Relaxed structures from a DFT study of one H2 molecule in amorphous Si2N2O

They can include metastable forms, forms that only their symmetry keeps from distorting, and reference structures, such as a clean host or a free molecule. Many lattices were held, and may come from another functional. Learned potentials proposed many of the starting structures, and made any amorphous part.

A cell of the film with one added H2 (2 H, 44 N, 22 O and 44 Si atoms), relaxed in r2SCAN+rVV10:
112
Lattice="11.0211 -0.1372 0.0608 -0.1372 10.9211 0.0347 0.0607 0.0347 10.7902" pbc="T T T"
N 10.373 7.367 0.241
Si 1.767 1.761 0.308
N 6.633 2.116 0.449
Si 2.335 8.04 0.415
Si 9.257 6.149 0.751
O 5.854 6.98 0.844
N 3.041 0.746 0.913
Si 5.655 3.516 0.91
N 9.78 4.442 0.938
N 3.104 6.557 0.953
Si 6.307 0.556 1.163
O 9.889 9.864 1.216
O 1.229 2.889 1.324
Si 10.693 8.482 1.474
N 1.394 8.791 1.582
Si 0.048 3.865 1.823
O 7.611 0.075 2.014
N 4.545 2.78 2.052
N 8.297 6.762 2.13
N 6.078 4.732 2.181
O 0.952 5.165 2.231
Si 6.591 6.397 2.183
O 5.168 0.182 2.26
Si 3.918 1.226 2.321
Si 2.422 5.856 2.417
O 0.762 0.702 2.838
N 10.564 7.882 3.041
N 10.257 2.827 3.141
Si 4.821 4.049 3.159
O 3.482 4.92 3.18
Si 1.238 8.388 3.254
O 6.056 7.164 3.547
Si 7.616 0.058 3.661
N 2.065 6.967 3.702
Si 9.278 6.999 3.664
Si 10.607 1.261 3.858
N 3.448 0.891 3.956
O 7.736 3.296 3.992
O 9.427 5.403 3.971
Si 1.796 0.447 4.124
Si 9.247 3.804 4.105
N 9.263 0.185 4.24
N 1.532 9.648 4.342
N 6.371 1.039 4.392
N 7.294 9.425 4.459
O 5.245 3.561 4.646
Si 6.027 8.3 4.731
Si 4.872 0.239 4.884
Si 6.591 2.664 4.936
N 4.665 9.393 4.937
N 0.749 1.434 5.12
Si 1.87 6.435 5.348
N 9.193 7.868 5.271
Si 8.78 9.594 5.285
O 9.735 3.515 5.608
O 2.649 5.069 5.746
N 0.218 6.276 5.92
Si 1.642 9.281 5.987
N 5.544 7.386 6.229
N 2.518 7.804 6.187
Si 4.145 8.36 6.248
Si 10.372 7.535 6.528
N 4.93 0.673 6.58
N 6.955 2.75 6.605
Si 10.389 4.683 6.563
O 2.365 10.614 6.563
Si 0.859 2.115 6.69
N 0.155 9.199 6.714
O 8.868 10.09 6.855
N 0.648 3.849 7.045
Si 2.347 4.117 7.055
N 2.537 2.376 7.159
N 8.846 5.108 7.338
Si 5.911 1.716 7.525
Si 3.668 10.719 7.553
Si 7.507 4.03 7.65
Si 10.281 10.247 7.707
N 10.855 1.038 7.779
Si 5.913 6.755 7.833
N 4.094 9.122 7.78
N 6.119 5.058 7.892
O 3.302 4.754 8.218
N 10.118 7.195 8.208
O 7.38 7.378 8.201
N 4.881 2.688 8.507
Si 8.662 6.417 8.497
O 6.849 0.917 8.584
Si 3.287 2.099 8.674
Si 4.822 4.356 8.781
N 3.474 0.438 9.026
N 4.644 6.937 9.138
Si 3.468 8.227 9.067
N 7.986 3.296 9.168
Si 10.539 1.739 9.34
N 10.379 9.598 9.312
Si 0 8.097 9.398
O 10.541 3.348 9.493
N 1.735 7.888 9.535
Si 7.604 1.756 9.762
O 2.486 2.737 9.92
N 8.592 5.728 10.044
N 9.105 0.98 10.056
Si 9.218 4.119 10.119
H 7.644 9.089 10.102
N 0.504 1.033 10.419
N 5.033 4.608 10.49
N 3.642 9.05 10.586
Si 3.875 10.715 10.586
Si 10.09 10.692 10.619
O 5.529 10.779 10.718
Si 4.695 6.288 10.812
H 7.633 8.937 10.833

A cell of the film with one added H2 (2 H, 44 N, 22 O and 44 Si atoms), relaxed in r2SCAN+rVV10:
112
Lattice="11.0211 -0.1372 0.0608 -0.1372 10.9211 0.0347 0.0607 0.0347 10.7902" pbc="T T T"
N 10.376 7.363 0.242
Si 1.76 1.75 0.304
N 6.622 2.121 0.445
Si 2.34 8.066 0.421
Si 9.26 6.143 0.753
O 5.864 6.986 0.833
N 3.048 0.749 0.906
Si 5.647 3.523 0.906
N 9.774 4.434 0.942
N 3.107 6.579 0.959
Si 6.312 0.561 1.165
O 9.86 9.851 1.215
O 1.224 2.884 1.315
Si 10.686 8.481 1.475
N 1.387 8.808 1.585
Si 0.048 3.863 1.822
O 7.616 0.087 2.015
N 4.538 2.788 2.051
N 8.3 6.759 2.132
N 6.075 4.739 2.175
O 0.955 5.162 2.229
Si 6.593 6.403 2.178
O 5.169 0.189 2.255
Si 3.917 1.231 2.318
Si 2.42 5.865 2.414
O 0.763 0.701 2.839
N 10.562 7.884 3.043
N 10.261 2.828 3.144
Si 4.82 4.057 3.156
O 3.484 4.933 3.177
Si 1.234 8.395 3.256
O 6.055 7.168 3.542
Si 7.619 0.062 3.661
N 2.059 6.972 3.7
Si 9.278 6.997 3.665
Si 10.608 1.262 3.86
N 3.448 0.891 3.953
O 7.738 3.3 3.989
O 9.433 5.403 3.973
Si 1.796 0.448 4.126
Si 9.25 3.804 4.107
N 9.265 0.186 4.24
N 1.528 9.65 4.348
N 6.372 1.043 4.389
N 7.294 9.427 4.454
O 5.245 3.567 4.642
Si 6.028 8.303 4.728
Si 4.872 0.241 4.879
Si 6.591 2.67 4.931
N 4.665 9.395 4.935
N 0.748 1.433 5.122
Si 1.867 6.436 5.346
N 9.193 7.867 5.272
Si 8.78 9.592 5.281
O 9.733 3.516 5.612
O 2.641 5.064 5.733
N 0.218 6.275 5.923
Si 1.641 9.281 5.992
N 5.551 7.392 6.23
N 2.52 7.803 6.187
Si 4.147 8.361 6.247
Si 10.371 7.532 6.532
N 4.928 0.679 6.574
N 6.951 2.757 6.601
Si 10.389 4.682 6.568
O 2.363 10.614 6.568
Si 0.857 2.111 6.693
N 0.155 9.196 6.722
O 8.863 10.089 6.849
N 0.647 3.846 7.05
Si 2.347 4.114 7.045
N 2.537 2.373 7.153
N 8.844 5.111 7.34
Si 5.907 1.723 7.518
Si 3.672 10.721 7.548
Si 7.504 4.035 7.65
Si 10.271 10.241 7.707
N 10.854 1.029 7.781
Si 5.916 6.765 7.838
N 4.099 9.125 7.778
N 6.121 5.066 7.892
O 3.312 4.756 8.195
N 10.121 7.19 8.211
O 7.38 7.386 8.223
N 4.88 2.694 8.504
Si 8.662 6.418 8.503
O 6.841 0.919 8.576
Si 3.288 2.099 8.668
Si 4.822 4.364 8.776
N 3.489 0.44 9.024
N 4.638 6.943 9.136
Si 3.471 8.24 9.07
N 7.972 3.298 9.169
Si 10.526 1.722 9.34
N 10.347 9.592 9.315
Si -0.006 8.103 9.4
O 10.515 3.326 9.489
N 1.735 7.933 9.539
Si 7.591 1.757 9.758
O 2.47 2.724 9.909
H 1.21 4.863 9.936
H 1.357 5.591 9.969
N 8.592 5.725 10.048
N 9.088 0.971 10.056
Si 9.206 4.112 10.123
N 0.491 1.019 10.425
N 5.022 4.615 10.488
N 3.657 9.058 10.591
Si 3.894 10.721 10.583
Si 10.071 10.685 10.623
O 5.553 10.768 10.718
Si 4.694 6.299 10.811

A cell of the film with one added H2 (2 H, 44 N, 22 O and 44 Si atoms), relaxed in r2SCAN+rVV10:
112
Lattice="11.0211 -0.1372 0.0608 -0.1372 10.9211 0.0347 0.0607 0.0347 10.7902" pbc="T T T"
N 10.361 7.364 0.236
Si 1.767 1.753 0.306
N 6.622 2.122 0.438
Si 2.317 8.041 0.407
Si 9.253 6.143 0.75
N 3.05 0.745 0.911
Si 5.646 3.524 0.905
N 9.78 4.437 0.936
N 3.082 6.551 0.937
O 5.837 6.989 0.855
Si 6.318 0.566 1.161
O 9.858 9.857 1.206
O 1.225 2.878 1.323
Si 10.672 8.481 1.469
N 1.371 8.794 1.571
Si 0.047 3.859 1.821
O 7.622 0.089 2.013
N 4.523 2.803 2.044
N 8.295 6.757 2.126
H 4.29 8.656 2.086
N 6.081 4.734 2.177
O 0.954 5.156 2.23
Si 6.59 6.398 2.186
O 5.189 0.235 2.268
Si 3.917 1.243 2.319
Si 2.416 5.861 2.412
O 0.763 0.7 2.838
H 4.029 8.794 2.77
N 10.55 7.891 3.04
N 10.256 2.826 3.141
Si 4.82 4.061 3.156
O 3.493 4.951 3.185
Si 1.225 8.393 3.246
O 6.081 7.146 3.572
Si 7.62 0.062 3.66
N 2.047 6.969 3.696
Si 9.271 6.998 3.662
Si 10.608 1.261 3.858
N 3.451 0.89 3.953
O 7.734 3.3 3.989
O 9.429 5.404 3.969
Si 1.798 0.447 4.123
Si 9.247 3.805 4.104
N 9.267 0.186 4.24
N 1.534 9.648 4.339
N 6.379 1.041 4.402
N 7.298 9.427 4.452
O 5.243 3.562 4.64
Si 6.04 8.297 4.744
Si 4.876 0.245 4.887
Si 6.591 2.669 4.934
N 4.678 9.398 4.955
N 0.75 1.434 5.119
Si 1.866 6.437 5.343
N 9.189 7.866 5.271
Si 8.783 9.594 5.28
O 9.73 3.516 5.608
O 2.643 5.068 5.741
N 0.216 6.277 5.92
Si 1.643 9.281 5.984
N 5.551 7.39 6.24
N 2.522 7.803 6.182
Si 4.148 8.361 6.253
Si 10.369 7.534 6.527
N 4.925 0.681 6.58
N 6.949 2.758 6.604
Si 10.385 4.685 6.562
O 2.362 10.614 6.564
Si 0.858 2.115 6.69
N 0.154 9.198 6.713
O 8.866 10.091 6.848
N 0.643 3.849 7.043
Si 2.342 4.119 7.053
N 2.534 2.378 7.16
N 8.84 5.115 7.333
Si 5.905 1.725 7.523
Si 7.503 4.036 7.648
Si 3.667 10.722 7.551
Si 10.275 10.245 7.703
N 10.855 1.035 7.778
Si 5.913 6.764 7.846
N 4.09 9.124 7.782
N 6.118 5.066 7.894
O 3.296 4.759 8.215
N 10.113 7.193 8.205
O 7.375 7.389 8.23
N 4.878 2.699 8.505
Si 8.657 6.419 8.5
O 6.838 0.921 8.583
Si 3.287 2.103 8.674
Si 4.817 4.367 8.778
N 3.488 0.443 9.027
N 4.635 6.939 9.137
Si 3.454 8.225 9.06
N 7.989 3.297 9.161
Si 10.539 1.736 9.338
N 10.357 9.594 9.31
Si -0.012 8.096 9.395
O 10.544 3.344 9.493
N 1.722 7.888 9.526
Si 7.6 1.762 9.756
O 2.48 2.733 9.919
N 8.59 5.722 10.043
N 9.1 0.983 10.054
Si 9.22 4.115 10.116
N 0.501 1.024 10.418
N 5.028 4.616 10.488
N 3.625 9.051 10.574
Si 3.885 10.712 10.585
Si 10.081 10.691 10.616
O 5.544 10.749 10.735
Si 4.683 6.293 10.812

A cell of the film with one added H2 (2 H, 44 N, 22 O and 44 Si atoms), relaxed in r2SCAN+rVV10:
112
Lattice="11.0211 -0.1372 0.0608 -0.1372 10.9211 0.0347 0.0607 0.0347 10.7902" pbc="T T T"
Si 1.781 1.796 0.323
N 10.376 7.406 0.268
Si 2.345 8.085 0.439
N 6.634 2.156 0.465
Si 9.265 6.184 0.782
O 5.881 7.026 0.836
N 3.06 0.786 0.927
Si 5.661 3.561 0.925
N 9.793 4.478 0.961
N 3.122 6.604 0.978
Si 6.322 0.594 1.182
O 9.885 9.902 1.233
O 1.247 2.922 1.343
Si 10.697 8.525 1.498
N 1.399 8.834 1.604
Si 0.068 3.901 1.841
O 7.625 0.118 2.033
N 4.552 2.826 2.068
N 6.081 4.785 2.198
O 0.973 5.203 2.238
Si 6.591 6.454 2.194
N 8.302 6.798 2.162
O 5.181 0.227 2.277
Si 3.93 1.269 2.337
Si 2.437 5.899 2.438
O 0.776 0.731 2.856
N 10.57 7.93 3.066
N 10.285 2.858 3.16
Si 4.83 4.091 3.174
O 3.493 4.964 3.209
Si 1.246 8.429 3.276
O 6.018 7.243 3.53
Si 7.629 0.093 3.679
N 2.069 7.006 3.724
Si 9.296 7.028 3.684
Si 10.62 1.29 3.875
N 3.459 0.936 3.973
O 7.767 3.295 3.981
O 9.491 5.429 3.956
Si 1.809 0.484 4.142
Si 9.269 3.835 4.113
N 9.276 0.215 4.259
N 6.383 1.073 4.412
N 1.544 9.687 4.366
N 7.301 9.46 4.475
O 5.268 3.596 4.656
Si 6.021 8.352 4.74
Si 4.88 0.285 4.903
Si 6.616 2.698 4.945
N 4.664 9.443 4.958
N 0.759 1.466 5.139
H 6.785 5.498 5.181
N 9.2 7.894 5.295
Si 8.787 9.622 5.303
H 7.476 5.638 5.417
Si 1.878 6.476 5.371
O 9.727 3.567 5.629
O 2.658 5.108 5.766
N 0.228 6.314 5.949
Si 1.647 9.323 6.011
N 5.546 7.44 6.248
N 2.524 7.846 6.21
Si 4.148 8.409 6.27
N 4.937 0.719 6.598
N 6.968 2.796 6.617
Si 10.398 4.72 6.589
Si 10.38 7.571 6.556
O 2.368 10.656 6.59
Si 0.87 2.146 6.709
N 0.159 9.238 6.737
O 8.87 10.123 6.871
N 0.656 3.881 7.059
Si 2.354 4.153 7.073
N 2.547 2.412 7.178
N 8.867 5.144 7.383
Si 5.921 1.763 7.537
Si 3.678 10.764 7.572
Si 7.516 4.072 7.673
Si 10.279 10.283 7.728
N 10.861 1.073 7.799
N 4.098 9.166 7.803
N 6.128 5.104 7.912
Si 5.92 6.803 7.853
O 3.307 4.793 8.237
N 10.126 7.235 8.235
O 7.388 7.421 8.233
N 4.893 2.736 8.52
Si 8.67 6.459 8.531
O 6.855 0.962 8.598
Si 3.302 2.142 8.693
Si 4.83 4.404 8.798
N 3.498 0.483 9.048
Si 3.471 8.269 9.086
N 7.993 3.337 9.191
N 4.645 6.978 9.151
N 10.369 9.634 9.336
Si 10.546 1.778 9.359
Si 0.003 8.138 9.426
O 10.55 3.386 9.513
N 1.739 7.932 9.561
Si 7.609 1.798 9.78
O 2.495 2.775 9.936
N 9.111 1.022 10.077
Si 9.227 4.158 10.142
N 8.597 5.767 10.076
N 0.513 1.07 10.437
N 5.039 4.652 10.507
N 3.651 9.092 10.605
Si 10.096 10.734 10.64
Si 3.899 10.753 10.604
O 5.559 10.798 10.739
Si 4.707 6.334 10.826

A cell of the film with one added H2 (2 H, 44 N, 22 O and 44 Si atoms), relaxed in r2SCAN+rVV10:
112
Lattice="11.0211 -0.1372 0.0608 -0.1372 10.9211 0.0347 0.0607 0.0347 10.7902" pbc="T T T"
Si 1.768 1.74 0.233
N 10.372 7.346 0.167
Si 2.334 8.018 0.34
N 6.632 2.094 0.373
Si 9.257 6.128 0.677
N 3.042 0.724 0.838
Si 5.654 3.494 0.835
O 5.851 6.956 0.77
N 9.781 4.421 0.864
N 3.102 6.534 0.878
Si 6.308 0.532 1.087
O 9.891 9.844 1.141
O 1.23 2.867 1.25
Si 10.694 8.461 1.399
N 1.394 8.77 1.508
Si 0.049 3.843 1.749
O 7.612 0.054 1.938
N 4.543 2.758 1.978
N 6.079 4.709 2.106
Si 6.59 6.374 2.109
N 8.296 6.739 2.056
O 5.169 0.16 2.183
Si 3.919 1.203 2.246
O 0.953 5.143 2.157
Si 2.422 5.834 2.343
O 0.762 0.679 2.764
N 10.563 7.861 2.966
N 10.257 2.805 3.066
Si 4.821 4.026 3.084
O 3.483 4.9 3.106
Si 1.237 8.366 3.18
O 6.054 7.141 3.472
Si 7.617 0.035 3.585
N 2.064 6.945 3.627
Si 9.278 6.977 3.589
Si 10.607 1.239 3.784
N 3.449 0.868 3.881
O 7.736 3.274 3.917
O 9.428 5.381 3.897
Si 1.796 0.425 4.049
Si 9.248 3.782 4.031
N 9.263 0.163 4.165
N 6.371 1.017 4.316
N 1.531 9.626 4.268
N 7.294 9.403 4.383
O 5.245 3.538 4.571
Si 6.027 8.278 4.656
Si 4.872 0.217 4.809
Si 6.592 2.642 4.861
N 4.665 9.371 4.863
N 0.749 1.411 5.045
N 9.193 7.846 5.196
Si 8.78 9.572 5.21
Si 1.87 6.414 5.274
O 9.734 3.494 5.534
O 2.649 5.047 5.671
N 0.218 6.255 5.847
Si 1.642 9.26 5.912
N 2.519 7.782 6.113
N 5.545 7.364 6.155
Si 4.146 8.338 6.174
N 4.931 0.651 6.505
N 6.955 2.729 6.529
Si 10.388 4.662 6.488
Si 10.372 7.514 6.454
O 2.365 10.592 6.488
Si 0.859 2.093 6.615
N 0.155 9.178 6.64
O 8.867 10.068 6.779
N 0.647 3.828 6.97
Si 2.347 4.095 6.98
N 2.536 2.354 7.084
N 8.845 5.089 7.263
Si 5.911 1.695 7.449
Si 3.668 10.696 7.478
Si 7.507 4.009 7.575
Si 10.28 10.225 7.632
N 10.855 1.017 7.704
N 4.095 9.099 7.706
N 6.119 5.036 7.817
Si 5.912 6.733 7.76
O 3.302 4.731 8.143
N 10.117 7.174 8.134
O 7.377 7.359 8.132
N 4.882 2.666 8.431
Si 8.661 6.397 8.424
O 6.849 0.896 8.508
Si 3.287 2.077 8.599
Si 4.822 4.335 8.706
N 3.475 0.416 8.951
Si 3.467 8.204 8.992
N 7.987 3.275 9.094
N 4.643 6.915 9.063
N 10.379 9.577 9.237
Si 10.539 1.719 9.265
Si -0.001 8.077 9.324
O 10.542 3.328 9.418
N 1.734 7.866 9.46
Si 7.604 1.736 9.687
O 2.487 2.715 9.845
N 9.106 0.96 9.982
Si 9.218 4.098 10.044
N 8.592 5.707 9.97
H 7.556 9.027 10.095
N 0.504 1.012 10.343
N 5.032 4.585 10.415
N 3.641 9.028 10.511
Si 3.875 10.692 10.511
Si 10.092 10.671 10.544
O 5.53 10.756 10.641
Si 4.693 6.265 10.738
H 7.752 8.908 10.806

A cell of the film with one added H2 (2 H, 44 N, 22 O and 44 Si atoms), relaxed in r2SCAN+rVV10:
112
Lattice="11.2643 -0.0167 0.0338 -0.0167 10.9049 0.0564 0.0338 0.0564 10.6655" pbc="T T T"
H 8.569 1.846 0.147
N 0.903 2.766 0.238
Si 6.059 7.45 0.174
N 2.363 8.045 0.319
Si 0.915 8.964 0.343
Si 8.782 5.946 0.439
Si 0.383 1.109 0.566
O 1.658 5.376 0.558
N 7.088 6.246 0.837
N 3.453 3.307 0.985
N 6.505 10.711 0.994
Si 1.825 3.865 1.148
Si 4.981 9.833 1.108
N 1.23 10.529 1.097
Si 6.526 4.698 1.2
Si 1.843 6.796 1.35
O 5.337 8.253 1.41
O 5.691 2.29 1.636
N 0.323 7.702 1.606
O 10.584 1.098 1.815
N 9.639 5.67 1.9
O 7.683 3.934 1.985
Si 6.682 1.053 2.104
O 5.135 4.852 2.141
N 3.973 10.62 2.195
O 8.198 1.555 2.308
Si 4.478 3.119 2.29
Si 2.298 10.428 2.494
O 1.393 3.98 2.736
N 2.869 6.472 2.724
Si 10.467 6.945 2.747
Si 9.448 0.698 2.879
Si 8.809 4.564 2.947
O 8.811 10.099 2.889
Si 4.421 5.983 3.294
O 2.14 9.009 3.324
O 9.141 7.675 3.385
N 10.057 3.621 3.522
O 2.364 0.679 3.575
N 5.995 0.72 3.553
Si 4.142 0.69 3.676
N 4.117 2.526 3.784
Si 0.3 4.417 3.881
Si 2.97 7.767 3.922
N 4.703 7.513 4.006
Si 8.437 8.982 4.022
N 0.067 6.182 4.128
O 7.856 5.118 4.15
N 9.918 0.993 4.514
N 4.928 4.992 4.56
N 6.808 9.15 4.657
Si 10.169 2.628 4.909
Si 6.25 10.782 5.006
Si 4.689 3.398 5.12
Si 6.567 5.062 5.139
Si 5.756 7.959 5.311
N 4.484 10.817 5.253
N 0.385 3.446 5.356
N 9.297 9.396 5.379
N 2.365 7.3 5.455
N 6.324 3.403 5.741
Si 0.732 6.829 5.683
Si 9.179 0.121 5.869
N 6.734 6.623 5.919
N 7.454 0.664 6.035
N 9.052 2.827 6.134
O 3.632 3.22 6.318
Si 7.44 2.355 6.514
N 4.617 8.495 6.547
Si 3.773 10.081 6.593
O 0.875 5.58 6.725
N 0.125 8.097 6.731
Si 9.848 8.819 6.842
O 2.129 9.983 6.82
Si 3.393 7.295 6.866
Si 0.626 4.001 6.963
O 8.901 5.355 7.089
N 3.885 5.753 7.328
Si 7.735 6.499 7.329
N 10.049 10.527 7.372
Si 9.17 3.788 7.53
O 4.261 0.16 7.727
Si 3.3 4.085 7.651
N 8.643 7.944 7.778
Si 1.29 8.909 7.811
N 1.793 3.388 8.077
N 7.726 3.06 8.158
N 10.684 3.605 8.197
N 2.641 7.97 8.292
N 6.689 5.699 8.476
Si 4.957 5.709 8.699
O 6.559 0.191 8.992
N 4.303 4.112 8.98
Si 10.45 10.627 9.032
Si 4.922 0.19 9.165
Si 0.537 2.768 9.188
Si 7.265 4.257 9.274
N 0.412 9.372 9.297
Si 8.653 8.372 9.455
N 11.181 1.136 9.582
Si 3.552 8.221 9.75
O 4.505 1.576 9.884
N 4.742 6.956 9.871
N 9.059 10.036 9.882
N 7.083 8.591 10.031
H 8.431 1.874 10.085
O 8.67 4.722 10.064
N 4.35 9.758 10.137
Si 7.359 10.294 10.22
Si 4.603 3.123 10.287
O 9.462 7.247 10.308
N 6.162 3.876 10.503

A cell of the film with one added H2 (2 H, 44 N, 22 O and 44 Si atoms), relaxed in r2SCAN+rVV10:
112
Lattice="11.2643 -0.0167 0.0338 -0.0167 10.9049 0.0564 0.0338 0.0564 10.6655" pbc="T T T"
N 0.908 2.766 0.237
Si 6.051 7.451 0.173
N 2.362 8.04 0.315
Si 0.916 8.963 0.339
Si 8.771 5.956 0.454
Si 0.385 1.111 0.57
O 1.685 5.372 0.581
N 7.075 6.249 0.846
N 3.454 3.295 0.991
N 6.491 10.712 0.974
Si 4.971 9.838 1.097
N 1.239 10.528 1.087
Si 1.831 3.856 1.156
Si 6.518 4.699 1.209
Si 1.851 6.799 1.36
O 5.327 8.26 1.405
O 5.682 2.282 1.63
N 0.327 7.698 1.607
O 10.624 1.098 1.848
N 9.631 5.672 1.908
O 7.661 3.941 2.018
Si 6.688 1.052 2.08
O 5.124 4.85 2.144
O 8.218 1.543 2.19
N 3.977 10.629 2.191
Si 4.479 3.116 2.294
Si 2.302 10.435 2.49
O 1.394 3.967 2.743
N 2.875 6.477 2.734
Si 10.47 6.943 2.748
Si 9.438 0.704 2.855
O 8.797 10.105 2.885
Si 8.804 4.571 2.96
Si 4.425 5.982 3.303
O 2.151 9.014 3.319
O 9.149 7.682 3.382
N 6.023 0.726 3.544
N 10.05 3.62 3.522
O 2.371 0.686 3.572
Si 4.153 0.694 3.67
N 4.131 2.526 3.791
Si 0.298 4.406 3.882
Si 2.981 7.775 3.923
N 4.713 7.513 4.01
Si 8.439 8.985 4.019
N 0.071 6.176 4.123
O 7.868 5.125 4.177
N 9.881 0.998 4.5
N 4.938 4.991 4.567
N 6.812 9.15 4.656
Si 10.154 2.624 4.907
Si 6.258 10.783 5
Si 4.695 3.399 5.13
Si 6.573 5.064 5.155
N 4.494 10.818 5.243
Si 5.763 7.961 5.316
N 0.379 3.425 5.351
N 9.297 9.395 5.378
N 2.372 7.309 5.453
Si 0.741 6.824 5.673
N 6.325 3.405 5.764
Si 9.17 0.12 5.867
N 6.736 6.626 5.935
N 7.447 0.659 6.047
N 9.044 2.825 6.138
O 3.63 3.223 6.321
Si 7.438 2.347 6.534
N 4.62 8.501 6.547
Si 3.771 10.085 6.582
O 0.905 5.557 6.686
N 0.127 8.087 6.726
Si 9.853 8.816 6.84
O 2.126 9.982 6.807
Si 3.397 7.299 6.866
Si 0.632 3.986 6.953
O 8.905 5.349 7.103
N 3.889 5.755 7.332
Si 7.74 6.495 7.341
N 10.051 10.528 7.367
Si 9.172 3.779 7.537
O 4.245 0.17 7.717
Si 3.301 4.088 7.657
N 8.654 7.939 7.786
Si 1.289 8.911 7.804
N 1.796 3.386 8.08
N 7.742 3.042 8.186
N 10.69 3.595 8.187
N 2.641 7.977 8.287
N 6.694 5.69 8.486
Si 4.961 5.707 8.702
O 6.544 0.197 8.976
N 4.303 4.114 8.988
Si 10.44 10.634 9.03
H 11.237 6.307 9.077
Si 4.907 0.194 9.154
Si 0.535 2.77 9.191
Si 7.275 4.248 9.287
H 0.648 6.158 9.305
N 0.406 9.379 9.293
Si 8.641 8.383 9.458
N 11.153 1.146 9.595
Si 3.548 8.221 9.745
O 4.495 1.577 9.879
N 4.738 6.956 9.869
N 9.04 10.051 9.873
N 7.065 8.592 10.015
O 8.674 4.727 10.082
N 4.338 9.762 10.128
Si 7.338 10.293 10.201
Si 4.604 3.121 10.293
O 9.432 7.278 10.347
N 6.166 3.87 10.512

A cell of the film with one added H2 (2 H, 44 N, 22 O and 44 Si atoms), relaxed in r2SCAN+rVV10:
112
Lattice="11.2643 -0.0167 0.0338 -0.0167 10.9049 0.0564 0.0338 0.0564 10.6655" pbc="T T T"
N 0.905 2.768 0.236
Si 6.056 7.441 0.172
N 2.364 8.045 0.324
Si 0.917 8.968 0.343
Si 8.779 5.944 0.443
Si 0.384 1.114 0.569
O 1.654 5.381 0.561
N 7.085 6.242 0.84
N 3.447 3.307 0.988
N 6.491 10.701 0.978
Si 1.82 3.869 1.149
Si 4.971 9.826 1.099
N 1.238 10.533 1.091
Si 6.519 4.698 1.208
Si 1.84 6.799 1.354
O 5.331 8.248 1.405
O 5.669 2.274 1.627
N 0.32 7.707 1.603
O 10.619 1.104 1.844
N 9.63 5.678 1.905
O 7.656 3.938 2.024
Si 6.684 1.049 2.078
O 5.123 4.851 2.142
O 8.211 1.547 2.185
N 3.976 10.616 2.195
Si 4.471 3.116 2.292
Si 2.3 10.43 2.494
O 1.384 3.988 2.737
N 2.868 6.474 2.728
Si 10.461 6.957 2.744
Si 9.435 0.717 2.856
O 8.792 10.118 2.89
Si 8.799 4.578 2.958
Si 4.419 5.981 3.3
O 2.141 9.011 3.327
O 9.136 7.691 3.373
N 6.021 0.723 3.544
N 10.048 3.631 3.519
O 2.373 0.682 3.575
Si 4.155 0.687 3.671
N 4.128 2.521 3.789
Si 0.288 4.437 3.876
Si 2.972 7.768 3.925
N 4.705 7.51 4.011
Si 8.436 8.993 4.019
N 0.061 6.2 4.124
O 7.863 5.131 4.175
N 9.885 1.016 4.499
N 4.933 4.987 4.564
N 6.809 9.147 4.66
Si 10.157 2.644 4.909
Si 6.259 10.782 5.001
Si 4.691 3.395 5.128
Si 6.567 5.062 5.153
N 4.495 10.811 5.246
Si 5.76 7.955 5.317
N 0.363 3.49 5.356
N 9.302 9.406 5.373
N 2.367 7.295 5.455
Si 0.729 6.839 5.68
N 6.322 3.404 5.762
Si 9.173 0.131 5.864
N 6.73 6.62 5.935
N 7.448 0.662 6.043
H 1.243 1.419 6.066
N 9.048 2.825 6.145
O 3.624 3.213 6.317
H 0.917 0.953 6.545
Si 7.437 2.348 6.532
N 4.622 8.487 6.555
Si 3.788 10.07 6.589
O 0.869 5.601 6.735
N 0.12 8.105 6.728
Si 9.843 8.825 6.839
O 2.154 9.929 6.82
Si 3.394 7.285 6.869
Si 0.621 4.024 6.971
O 8.899 5.346 7.1
N 3.897 5.744 7.326
Si 7.737 6.493 7.339
N 10.036 10.531 7.375
Si 9.168 3.78 7.543
O 4.255 0.165 7.718
Si 3.303 4.083 7.654
N 8.643 7.944 7.776
Si 1.291 8.888 7.818
N 1.79 3.413 8.086
N 7.737 3.037 8.185
N 10.685 3.614 8.203
N 2.631 7.936 8.302
N 6.697 5.686 8.489
Si 4.964 5.697 8.701
O 6.55 0.185 8.983
N 4.313 4.1 8.979
Si 10.44 10.632 9.034
Si 4.912 0.186 9.159
Si 0.535 2.776 9.19
Si 7.271 4.24 9.29
N 0.411 9.376 9.297
Si 8.652 8.369 9.453
N 11.156 1.146 9.592
Si 3.548 8.206 9.75
O 4.495 1.567 9.886
N 4.74 6.943 9.873
N 9.049 10.037 9.883
N 7.078 8.579 10.023
O 8.672 4.705 10.087
N 4.342 9.749 10.127
Si 7.345 10.28 10.208
Si 4.603 3.115 10.294
O 9.458 7.242 10.305
N 6.163 3.865 10.515
